Relaxed point defects in Bi2Se3 (Pnma)

Each is one defect in a periodic cell, named by the atoms that it adds and removes. Nearby atoms may have rearranged, and its site needn't be the most stable one. Unless it was free, the lattice is the bulk crystal's, which may come from another functional.

Ag in place of one Bi atom (AgBi23Se36, charge +2), relaxed in r2SCAN+rVV10:
60
Lattice="0 0 11.5408 11.9632 0 0 0 12.3618 0" pbc="T T T"
Bi 7.875 7.227 0.294
Se 1.498 2.999 0.547
Bi 7.809 3.102 0.452
Se 1.538 11.271 0.454
Bi 7.746 11.291 0.463
Se 1.513 7.128 0.581
Ag 3.621 1.078 1.031
Se 5.31 7.187 1.448
Se 5.336 3.149 1.606
Se 5.28 11.277 1.613
Bi 0.214 9.235 1.898
Bi 0.148 0.957 1.951
Bi 0.166 5.073 1.951
Se 8.552 5.216 2.22
Se 8.501 9.248 2.245
Se 8.554 0.997 2.266
Se 2.526 0.973 3.516
Se 2.563 5.102 3.486
Se 2.581 9.228 3.48
Bi 6.139 1.028 3.693
Bi 6.094 9.227 3.749
Bi 6.175 5.156 3.811
Se 11.324 3.016 4.187
Se 11.319 7.175 4.196
Se 11.322 11.277 4.188
Se 7.554 3.123 5.049
Se 7.534 11.324 5.035
Se 7.47 7.247 5.19
Bi 1.839 3.087 5.332
Bi 1.842 7.159 5.307
Bi 1.825 11.226 5.341
Bi 10.155 0.974 6.165
Bi 10.102 5.132 6.169
Bi 10.11 9.18 6.153
Se 4.572 0.975 6.341
Se 4.486 5.1 6.386
Se 4.458 9.327 6.473
Se 0.65 0.967 7.336
Se 0.646 5.103 7.273
Se 0.644 9.237 7.298
Bi 6.101 11.321 7.446
Bi 6.019 3.09 7.527
Bi 5.783 7.211 7.763
Se 9.369 3.046 7.976
Se 9.404 7.161 8.014
Se 9.309 11.27 7.969
Se 3.484 2.991 9.064
Se 3.372 7.119 9.286
Bi 11.807 7.184 9.543
Bi 11.733 3.051 9.554
Bi 11.646 11.319 9.561
Se 6.578 1.063 9.89
Se 4.21 0.916 10.024
Se 6.634 5.12 9.978
Se 6.51 9.299 10.009
Se 10.351 1.047 10.913
Se 10.444 5.157 10.915
Se 10.4 9.212 10.922
Bi 4.131 4.982 11.055
Bi 4.112 9 11.286

Ag in place of one Bi atom (AgBi23Se36, charge +4), loosely relaxed in r2SCAN+rVV10:
60
Lattice="0 0 11.5408 11.9632 0 0 0 12.3618 0" pbc="T T T"
Bi 7.887 7.224 0.285
Se 1.528 11.315 0.445
Se 1.524 2.936 0.548
Bi 7.825 3.118 0.507
Bi 7.739 11.303 0.462
Se 1.548 7.131 0.589
Ag 3.547 1.096 1.054
Se 5.309 7.199 1.43
Se 5.335 3.151 1.647
Se 5.244 11.337 1.584
Bi 0.058 0.956 1.93
Bi 0.232 9.246 1.903
Bi 0.21 5.073 1.971
Se 8.479 9.262 2.229
Se 8.545 0.999 2.292
Se 8.53 5.215 2.254
Se 2.56 0.986 3.45
Se 2.6 5.107 3.486
Se 2.615 9.222 3.473
Bi 6.13 1.017 3.711
Bi 6.134 5.149 3.843
Bi 6.084 9.205 3.784
Se 11.323 3.014 4.164
Se 11.327 7.168 4.15
Se 11.319 11.271 4.158
Se 7.548 11.299 5.012
Se 7.524 3.115 5.08
Se 7.471 7.247 5.181
Bi 1.829 3.139 5.326
Bi 1.843 7.171 5.292
Bi 1.814 11.198 5.315
Bi 10.174 0.967 6.14
Bi 10.1 5.134 6.141
Bi 10.134 9.175 6.15
Se 4.533 0.91 6.405
Se 4.454 5.077 6.419
Se 4.468 9.305 6.479
Se 0.661 5.085 7.228
Se 0.654 0.953 7.34
Se 0.689 9.268 7.262
Bi 6.137 11.274 7.414
Bi 5.987 3.065 7.517
Bi 5.802 7.196 7.786
Se 9.371 3.043 7.951
Se 9.444 7.153 8.002
Se 9.321 11.256 7.956
Se 3.456 3.048 9.111
Se 3.388 7.122 9.277
Bi 11.703 3.026 9.495
Bi 11.644 11.32 9.546
Bi 11.817 7.165 9.594
Se 6.503 1.062 9.928
Se 6.665 5.105 9.962
Se 6.535 9.292 10.005
Se 4.17 1.005 10.109
Se 10.327 1.044 10.9
Se 10.47 5.147 10.93
Se 10.415 9.189 10.93
Bi 4.183 5.064 11.076
Bi 4.12 9.015 11.259

Ag in place of one Bi atom (AgBi23Se36, charge -4), loosely relaxed in r2SCAN+rVV10:
60
Lattice="0 0 11.5408 11.9632 0 0 0 12.3618 0" pbc="T T T"
Bi 7.832 3.118 0.425
Bi 7.906 7.274 0.378
Bi 7.821 11.388 0.417
Se 1.617 3.318 0.506
Se 1.475 7.185 0.618
Se 1.579 11.061 0.584
Se 5.282 3.112 1.525
Se 5.336 7.247 1.55
Se 5.28 11.36 1.521
Ag 0.492 1.05 1.692
Bi 0.013 9.18 1.908
Bi 0.112 5.139 1.951
Se 8.485 1.052 2.273
Se 8.518 5.174 2.277
Se 8.516 9.31 2.272
Se 2.48 1.038 3.446
Se 2.544 5.178 3.531
Se 2.515 9.225 3.506
Bi 6.049 1.076 3.772
Bi 6.109 5.225 3.775
Bi 6.058 9.276 3.779
Se 11.291 3.096 4.227
Se 11.271 11.307 4.247
Se 11.307 7.201 4.367
Se 7.442 3.127 5.108
Se 7.45 11.394 5.101
Se 7.46 7.274 5.16
Bi 1.818 3.042 5.306
Bi 1.811 11.368 5.275
Bi 1.872 7.23 5.398
Bi 10.047 1.01 6.21
Bi 10.154 5.082 6.21
Bi 10.149 9.348 6.234
Se 4.522 0.998 6.43
Se 4.515 5.118 6.418
Se 4.517 9.272 6.415
Se 0.622 1.041 7.255
Se 0.656 5.101 7.374
Se 0.657 9.297 7.378
Bi 5.956 11.335 7.746
Bi 5.915 3.07 7.772
Bi 5.798 7.195 7.813
Se 9.38 3.028 8.085
Se 9.388 7.205 8.052
Se 9.425 11.409 8.119
Se 3.457 3.097 9.218
Se 3.457 11.33 9.217
Se 3.336 7.22 9.274
Bi 11.761 7.218 9.564
Bi 11.873 3.018 9.699
Bi 0.072 11.496 9.714
Se 6.581 1.033 10.029
Se 6.615 5.175 10.002
Se 6.612 9.259 10.009
Se 10.452 9.304 10.931
Se 10.423 5.152 10.985
Bi 3.962 1.012 11.094
Bi 4.014 5.108 11.137
Bi 4.016 9.299 11.144
Se 10.63 1.032 11.249

Ag in place of one Bi atom (AgBi23Se36, charge -1, atomic moments summing to 0.7 μB), loosely relaxed in r2SCAN+rVV10:
60
Lattice="0 0 11.5408 11.9632 0 0 0 12.3618 0" pbc="T T T"
Bi 7.79 7.229 0.425
Bi 7.845 3.128 0.465
Se 1.609 3.353 0.513
Se 1.586 11.012 0.532
Bi 7.849 11.349 0.465
Se 1.428 7.167 0.654
Ag 0.877 1.009 1.405
Se 5.325 3.132 1.538
Se 5.331 11.338 1.535
Se 5.302 7.23 1.571
Bi 0.095 5.11 1.958
Bi 0.085 9.239 1.954
Se 8.535 1.046 2.291
Se 8.552 5.176 2.302
Se 8.554 9.276 2.296
Se 2.538 1.021 3.413
Se 2.507 5.152 3.538
Se 2.507 9.229 3.515
Bi 6.103 1.071 3.744
Bi 6.139 5.206 3.827
Bi 6.146 9.301 3.82
Se 11.268 3.046 4.256
Se 11.267 7.201 4.338
Se 11.269 11.345 4.252
Se 7.461 3.123 5.151
Se 7.464 7.262 5.198
Se 7.461 11.401 5.156
Bi 1.798 3.043 5.294
Bi 1.805 11.34 5.264
Bi 1.825 7.189 5.372
Bi 10.105 1.014 6.212
Bi 10.126 5.071 6.176
Bi 10.119 9.323 6.187
Se 4.467 1.006 6.386
Se 4.478 5.121 6.402
Se 4.474 9.26 6.397
Se 0.63 1.016 7.337
Se 0.642 5.118 7.332
Se 0.628 9.279 7.345
Bi 5.83 3.069 7.721
Bi 5.823 11.315 7.722
Bi 5.776 7.198 7.803
Se 9.372 7.198 8.023
Se 9.369 3.032 8.094
Se 9.378 11.374 8.111
Se 3.412 3.096 9.247
Se 3.33 7.227 9.271
Se 3.41 11.353 9.263
Bi 11.708 7.208 9.53
Bi 11.801 3.112 9.593
Bi 11.818 11.303 9.578
Se 6.662 1.038 10.001
Se 6.62 5.167 10.003
Se 6.619 9.269 10.001
Se 10.404 9.281 10.938
Se 10.394 5.144 10.952
Bi 4.165 1.047 11.076
Bi 4.074 5.145 11.105
Bi 4.084 9.291 11.114
Se 10.8 1.025 11.219

Ag in place of one Bi atom (AgBi23Se36, charge +1, atomic moments summing to 0.7 μB), loosely relaxed in r2SCAN+rVV10:
60
Lattice="0 0 11.5408 11.9632 0 0 0 12.3618 0" pbc="T T T"
Bi 7.854 3.182 0.34
Bi 7.841 11.385 0.342
Bi 7.844 7.308 0.393
Se 1.651 10.972 0.525
Se 1.51 7.004 0.68
Se 1.503 2.087 1.485
Se 5.38 3.188 1.487
Se 5.364 7.285 1.534
Se 5.368 11.406 1.522
Bi 0.145 9.185 1.864
Ag 11.162 1.178 2.121
Se 8.523 1.121 2.204
Bi 0.213 5 2.203
Se 8.613 5.202 2.226
Se 8.608 9.341 2.217
Se 2.684 1.286 3.384
Se 2.617 5.067 3.546
Se 2.551 9.187 3.455
Bi 6.09 1.148 3.836
Bi 6.233 5.254 3.754
Bi 6.203 9.37 3.755
Se 11.281 11.408 4.037
Se 11.339 7.029 4.196
Se 11.281 3.041 4.339
Se 7.478 11.47 5.127
Se 7.457 3.174 5.239
Se 7.512 7.323 5.156
Bi 1.739 11.245 5.196
Bi 1.895 7.187 5.312
Bi 1.828 3.077 5.468
Bi 10.076 0.914 6.197
Bi 10.096 5.135 6.178
Se 4.376 1.028 6.293
Se 4.448 5.228 6.347
Se 4.492 9.325 6.326
Bi 10.087 9.27 6.265
Se 0.718 9.31 7.14
Se 0.633 0.949 7.279
Se 0.625 5.111 7.335
Bi 5.636 3.137 7.713
Bi 5.794 7.287 7.72
Bi 5.829 11.345 7.72
Se 9.396 3.008 8.054
Se 9.496 7.222 8.054
Se 9.434 11.281 8.083
Se 3.358 7.309 9.24
Se 3.408 11.422 9.222
Bi 11.774 3.02 9.377
Se 3.234 3.161 9.371
Bi 11.915 7.114 9.67
Bi 0.044 11.247 9.699
Se 6.625 1.106 9.941
Se 6.631 5.214 9.901
Se 6.651 9.346 9.92
Se 10.487 9.222 10.885
Se 10.618 0.94 11.02
Se 10.593 5.055 10.955
Bi 4.15 1.088 11.111
Bi 4.162 5.288 11.082
Bi 4.057 9.402 11.092

Ag in place of one Bi atom (AgBi23Se36, charge +3, atomic moments summing to 0.7 μB), relaxed in r2SCAN+rVV10:
60
Lattice="0 0 11.5408 11.9632 0 0 0 12.3618 0" pbc="T T T"
Bi 7.871 7.304 0.306
Se 1.503 11.225 0.444
Se 1.517 2.899 0.54
Bi 7.856 3.186 0.486
Bi 7.716 11.375 0.452
Se 1.518 7.084 0.571
Ag 3.611 1.184 1.078
Se 5.297 7.235 1.449
Se 5.372 3.233 1.625
Se 5.223 11.393 1.581
Bi 0.099 0.892 1.927
Bi 0.193 9.186 1.876
Bi 0.206 5.025 1.966
Se 8.563 5.28 2.245
Se 8.448 9.33 2.234
Se 8.545 1.052 2.28
Se 2.523 0.932 3.48
Se 2.594 5.054 3.486
Se 2.578 9.17 3.465
Bi 6.134 1.079 3.717
Bi 6.167 5.2 3.82
Bi 6.046 9.261 3.781
Se 11.331 2.972 4.18
Se 11.328 7.107 4.17
Se 11.314 11.225 4.17
Se 7.526 11.363 5.012
Se 7.541 3.174 5.074
Se 7.453 7.33 5.18
Bi 1.843 3.052 5.327
Bi 1.848 7.113 5.297
Bi 1.817 11.142 5.327
Bi 10.17 0.913 6.134
Bi 10.116 5.07 6.139
Bi 10.111 9.12 6.139
Se 4.553 0.994 6.381
Se 4.475 5.146 6.397
Se 4.454 9.376 6.486
Se 0.653 0.904 7.331
Se 0.658 5.049 7.253
Se 0.659 9.201 7.271
Bi 6.127 11.343 7.431
Bi 5.996 3.13 7.528
Bi 5.79 7.247 7.782
Se 9.305 11.212 7.943
Se 9.37 2.992 7.957
Se 9.411 7.103 7.992
Se 3.462 3.058 9.091
Se 3.376 7.158 9.278
Bi 11.712 2.992 9.493
Bi 11.631 11.275 9.545
Bi 11.793 7.13 9.553
Se 6.546 1.131 9.915
Se 6.655 5.164 9.96
Se 6.503 9.347 10.018
Se 4.198 1.014 10.091
Se 10.333 1.002 10.898
Se 10.468 5.093 10.92
Se 10.384 9.15 10.915
Bi 4.172 5.061 11.066
Bi 4.096 9.036 11.273

V in place of one Bi atom (Bi23Se36V, charge +2), loosely relaxed in r2SCAN+rVV10:
60
Lattice="0 0 11.5408 11.9632 0 0 0 12.3618 0" pbc="T T T"
Bi 7.796 7.21 0.414
Bi 7.91 3.119 0.472
Bi 7.911 11.298 0.498
Se 1.529 3.105 0.585
Se 1.472 7.168 0.567
Se 1.515 11.24 0.587
Se 5.233 2.78 1.188
Se 5.241 11.671 1.219
Se 5.26 7.19 1.496
Bi 0.254 1.013 1.944
Bi 0.16 5.118 1.936
Bi 0.142 9.253 1.93
Se 8.541 1.034 2.325
Se 8.433 5.11 2.309
Se 8.417 9.284 2.328
Se 2.608 1.023 3.522
Se 2.556 5.148 3.514
Se 2.542 9.256 3.503
Bi 6.069 1.052 3.755
Bi 6.013 5.183 3.868
Bi 5.973 9.262 3.857
Se 11.307 3.069 4.216
Se 11.301 11.334 4.209
Se 11.286 7.204 4.26
Se 7.425 3.129 5.138
Se 7.344 7.237 5.102
Se 7.393 11.339 5.121
Bi 1.822 3.079 5.329
Bi 1.813 7.204 5.337
Bi 1.819 11.316 5.324
Bi 10.143 1.032 6.197
Bi 10.132 5.154 6.195
Bi 10.123 9.273 6.188
Se 4.464 1.016 6.392
Se 4.436 5.107 6.492
Se 4.416 9.286 6.463
Se 0.652 1.03 7.341
Se 0.629 9.262 7.335
Se 0.634 5.163 7.351
Bi 5.876 3.071 7.645
Bi 5.854 11.321 7.633
Bi 5.77 7.205 7.87
Se 9.379 3.089 8.016
Se 9.318 7.211 7.998
Se 9.373 11.333 8.012
Se 3.38 7.235 9.321
Se 3.689 2.684 9.577
Bi 11.741 3.107 9.579
Bi 11.699 7.221 9.556
Bi 11.741 11.347 9.579
Se 3.683 11.719 9.613
Se 6.867 1.014 9.841
Se 6.653 5.153 10.007
Se 6.647 9.266 10.022
V 4.86 1.037 10.875
Se 10.459 1.06 10.974
Se 10.374 5.164 10.954
Se 10.37 9.321 10.953
Bi 4.16 5.114 11.136
Bi 4.164 9.309 11.161

V in place of one Bi atom (Bi23Se36V, atomic moments summing to 1.9 μB), loosely relaxed in r2SCAN+rVV10:
60
Lattice="0 0 11.5408 11.9632 0 0 0 12.3618 0" pbc="T T T"
Bi 7.812 3.092 0.429
Bi 7.801 7.225 0.429
Bi 7.819 11.361 0.429
Se 1.523 7.18 0.599
Se 1.467 2.957 0.748
Se 1.445 11.396 0.741
Se 5.318 3.115 1.533
Se 5.323 11.328 1.537
Se 5.324 7.222 1.556
Bi 0.156 5.089 1.985
Bi 0.141 9.29 1.981
V 0.331 1.015 2.069
Se 8.501 1.04 2.285
Se 8.582 5.148 2.253
Se 8.589 9.282 2.253
Se 2.582 1.02 3.299
Se 2.555 5.183 3.477
Se 2.543 9.215 3.472
Bi 6.12 1.06 3.798
Bi 6.183 5.18 3.806
Bi 6.188 9.306 3.801
Se 11.368 2.827 3.894
Se 11.362 11.574 3.891
Se 11.286 7.196 4.291
Bi 1.833 3.01 5.172
Se 7.461 3.105 5.188
Se 7.486 7.248 5.172
Bi 1.827 11.376 5.164
Se 7.464 11.394 5.185
Bi 1.833 7.193 5.366
Bi 10.094 1.039 6.251
Bi 10.118 5.15 6.269
Bi 10.119 9.277 6.275
Se 4.41 0.999 6.384
Se 4.456 5.117 6.361
Se 4.458 9.253 6.352
Se 0.659 1.027 7.238
Se 0.672 9.356 7.249
Se 0.672 5.05 7.252
Bi 5.748 3.062 7.738
Bi 5.76 7.194 7.735
Bi 5.753 11.315 7.741
Se 9.453 7.211 8.028
Se 9.419 3.037 8.115
Se 9.419 11.392 8.111
Se 3.334 3.097 9.284
Se 3.358 7.22 9.254
Se 3.333 11.335 9.284
Bi 11.947 7.225 9.613
Bi 11.871 3.061 9.703
Bi 11.88 11.382 9.696
Se 6.586 1.023 10.002
Se 6.586 5.152 9.992
Se 6.581 9.272 9.997
Se 10.502 5.195 10.882
Se 10.495 9.263 10.865
Bi 4.084 1.032 11.129
Bi 4.081 5.15 11.117
Bi 4.075 9.28 11.126
Se 10.695 1.034 11.334

V in place of one Bi atom (Bi23Se36V, charge -2, atomic moments summing to 3.3 μB), relaxed in r2SCAN+rVV10:
60
Lattice="0 0 11.5408 11.9632 0 0 0 12.3618 0" pbc="T T T"
Bi 7.84 3.069 0.43
Bi 7.872 7.215 0.408
Bi 7.828 11.366 0.423
Se 1.516 7.201 0.566
Se 1.481 3.013 0.675
Se 1.466 11.384 0.668
Se 5.306 3.096 1.519
Se 5.335 7.214 1.55
Se 5.307 11.323 1.525
V 0.363 1.019 2.026
Bi 0.128 5.081 1.973
Bi 0.134 9.31 1.955
Se 8.58 9.273 2.249
Se 8.474 1.028 2.304
Se 8.559 5.142 2.265
Se 2.587 1.027 3.408
Se 2.559 5.195 3.476
Se 2.54 9.229 3.466
Bi 6.057 1.048 3.784
Bi 6.13 5.173 3.783
Bi 6.155 9.291 3.781
Se 11.391 2.906 3.956
Se 11.377 11.517 3.985
Se 11.281 7.218 4.282
Se 7.474 7.234 5.136
Bi 1.849 3.035 5.226
Se 7.439 3.092 5.153
Bi 1.837 11.384 5.227
Se 7.447 11.382 5.153
Bi 1.82 7.203 5.36
Bi 10.089 1.04 6.225
Bi 10.137 5.148 6.249
Bi 10.142 9.295 6.236
Se 4.449 0.987 6.433
Se 4.481 5.113 6.384
Se 4.478 9.23 6.368
Se 0.652 1.044 7.227
Se 0.677 5.09 7.268
Se 0.66 9.337 7.295
Bi 5.818 7.181 7.746
Bi 5.805 3.056 7.753
Bi 5.805 11.289 7.751
Se 9.418 7.221 8.004
Se 9.41 3.057 8.082
Se 9.411 11.403 8.083
Se 3.372 3.085 9.271
Se 3.386 7.199 9.251
Se 3.377 11.31 9.267
Bi 11.921 7.245 9.611
Bi 11.875 3.024 9.743
Bi 11.888 11.462 9.702
Se 6.588 1.012 10.016
Se 6.599 5.145 10.002
Se 6.586 9.248 10.011
Se 10.473 5.213 10.924
Se 10.484 9.289 10.868
Bi 4.041 1.007 11.13
Bi 4.067 5.125 11.132
Bi 4.052 9.243 11.137
Se 10.57 1.059 11.301

V in place of one Bi atom (Bi23Se36V, charge -1, atomic moments summing to 2.6 μB), relaxed in r2SCAN+rVV10:
60
Lattice="0 0 11.5408 11.9632 0 0 0 12.3618 0" pbc="T T T"
Bi 7.82 3.088 0.441
Bi 7.807 7.23 0.424
Bi 7.831 11.379 0.439
Se 1.513 7.171 0.584
Se 1.485 3.017 0.659
Se 1.479 11.342 0.657
Se 5.31 3.121 1.529
Se 5.325 7.227 1.545
Se 5.318 11.331 1.526
V 0.378 1.005 2
Bi 0.171 5.061 1.984
Bi 0.16 9.318 1.972
Se 8.483 1.045 2.306
Se 8.576 5.156 2.263
Se 8.58 9.283 2.259
Se 2.586 1.021 3.406
Se 2.562 5.178 3.492
Se 2.553 9.219 3.481
Bi 6.062 1.063 3.788
Bi 6.171 5.186 3.8
Bi 6.175 9.311 3.796
Se 11.391 2.887 3.984
Se 11.392 11.516 3.965
Se 11.286 7.2 4.277
Bi 1.85 3.022 5.23
Se 7.451 3.107 5.157
Se 7.484 7.255 5.16
Bi 1.845 11.363 5.217
Se 7.45 11.4 5.163
Bi 1.814 7.193 5.378
Bi 10.105 1.027 6.241
Bi 10.143 5.134 6.229
Bi 10.138 9.268 6.236
Se 4.448 1.004 6.425
Se 4.472 5.128 6.375
Se 4.471 9.25 6.368
Se 0.656 1.021 7.258
Se 0.671 5.084 7.281
Se 0.662 9.32 7.287
Bi 5.795 3.073 7.743
Bi 5.785 7.196 7.748
Bi 5.791 11.307 7.745
Se 9.428 7.203 8.002
Se 9.392 3.044 8.071
Se 9.398 11.366 8.078
Se 3.37 3.097 9.263
Se 3.367 7.222 9.25
Se 3.365 11.341 9.267
Bi 11.91 7.215 9.602
Bi 11.836 3.044 9.712
Bi 11.845 11.384 9.687
Se 6.587 1.03 10.02
Se 6.584 5.16 10.005
Se 6.581 9.271 10.011
Se 10.473 5.183 10.895
Se 10.474 9.265 10.876
Bi 4.074 1.035 11.123
Bi 4.06 5.143 11.116
Bi 4.054 9.289 11.125
Se 10.596 1.028 11.258

V in place of one Bi atom (Bi23Se36V, charge +1, atomic moments summing to 1 μB), loosely relaxed in r2SCAN+rVV10:
60
Lattice="0 0 11.5408 11.9632 0 0 0 12.3618 0" pbc="T T T"
Bi 7.911 3.127 0.466
Bi 7.761 7.213 0.451
Bi 7.906 11.297 0.481
Se 1.526 3.104 0.604
Se 1.463 7.172 0.573
Se 1.513 11.234 0.607
Se 5.263 2.81 1.23
Se 5.265 11.632 1.249
Se 5.27 7.201 1.566
Bi 0.141 5.119 1.923
Bi 0.116 9.246 1.918
Bi 0.243 1.009 1.953
Se 8.575 1.032 2.301
Se 8.474 5.115 2.313
Se 8.455 9.296 2.327
Se 2.603 1.02 3.515
Se 2.543 5.15 3.503
Se 2.527 9.251 3.492
Bi 6.127 1.054 3.775
Bi 6.003 9.272 3.845
Bi 6.039 5.186 3.855
Se 11.31 3.069 4.218
Se 11.302 11.333 4.215
Se 11.284 7.202 4.261
Se 7.349 7.244 5.118
Se 7.443 3.132 5.16
Se 7.412 11.342 5.152
Bi 1.833 3.08 5.324
Bi 1.819 7.202 5.332
Bi 1.829 11.307 5.321
Bi 10.128 1.029 6.19
Bi 10.12 5.146 6.189
Bi 10.112 9.273 6.185
Se 4.467 1.012 6.367
Se 4.406 9.287 6.444
Se 4.425 5.109 6.457
Se 0.645 1.029 7.318
Se 0.631 5.161 7.332
Se 0.628 9.261 7.319
Bi 5.811 3.071 7.687
Bi 5.799 11.322 7.685
Bi 5.714 7.205 7.881
Se 9.407 3.088 8.024
Se 9.322 7.208 8
Se 9.405 11.33 8.023
Se 3.344 7.223 9.315
Bi 11.708 7.222 9.544
Se 3.635 2.716 9.562
Bi 11.78 3.104 9.558
Bi 11.78 11.348 9.564
Se 3.626 11.7 9.589
Se 6.896 1.025 9.819
Se 6.632 5.161 10.013
Se 6.625 9.258 10.019
V 4.89 1.037 10.909
Se 10.393 5.156 10.93
Se 10.385 9.325 10.929
Se 10.492 1.059 10.954
Bi 4.13 5.054 11.134
Bi 4.124 9.36 11.141

V in place of one Bi atom (Bi23Se36V, charge +3, atomic moments summing to 0.6 μB), relaxed in r2SCAN+rVV10:
60
Lattice="0 0 11.5408 11.9632 0 0 0 12.3618 0" pbc="T T T"
Bi 7.787 3.095 0.449
Bi 7.849 7.221 0.442
Bi 7.807 11.345 0.452
Se 1.462 7.19 0.695
Se 1.143 2.696 0.884
Se 1.079 11.681 0.868
Se 5.317 3.115 1.591
Se 5.372 7.221 1.602
Se 5.33 11.335 1.588
Bi 0.049 5.107 2.022
Bi 0.035 9.309 2.025
Se 8.629 1.042 2.241
Se 8.614 5.134 2.273
Se 8.626 9.291 2.269
V 0.831 1.023 2.493
Se 2.548 5.127 3.409
Se 2.524 9.282 3.406
Se 2.862 1.01 3.492
Bi 6.284 1.052 3.81
Bi 6.212 5.163 3.803
Bi 6.212 9.303 3.803
Se 11.523 2.745 3.956
Se 11.507 11.673 3.96
Se 11.309 7.183 4.176
Bi 1.906 7.199 5.228
Se 7.471 7.245 5.214
Se 7.51 11.363 5.246
Se 7.5 3.117 5.258
Bi 1.905 3.219 5.381
Bi 1.896 11.197 5.368
Bi 10.121 1.044 6.089
Bi 10.053 5.23 6.174
Bi 10.039 9.2 6.207
Se 4.416 5.103 6.345
Se 4.415 9.257 6.324
Se 4.421 0.998 6.407
Se 0.657 5.114 7.141
Se 0.652 1.037 7.238
Se 0.654 9.294 7.153
Bi 5.68 3.059 7.788
Bi 5.705 7.191 7.761
Bi 5.684 11.316 7.768
Se 9.414 3.091 7.981
Se 9.487 7.2 8.025
Se 9.419 11.346 7.977
Se 3.32 7.221 9.302
Se 3.275 3.111 9.363
Bi 11.785 3.088 9.394
Se 3.281 11.309 9.359
Bi 11.819 11.343 9.38
Bi 0.012 7.222 9.734
Se 6.544 1.021 10.014
Se 6.585 5.181 9.983
Se 6.593 9.238 9.995
Se 10.374 1.029 10.675
Se 10.522 5.172 10.884
Se 10.532 9.289 10.855
Bi 4.065 1.021 11.148
Bi 4.126 5.18 11.153
Bi 4.129 9.244 11.158
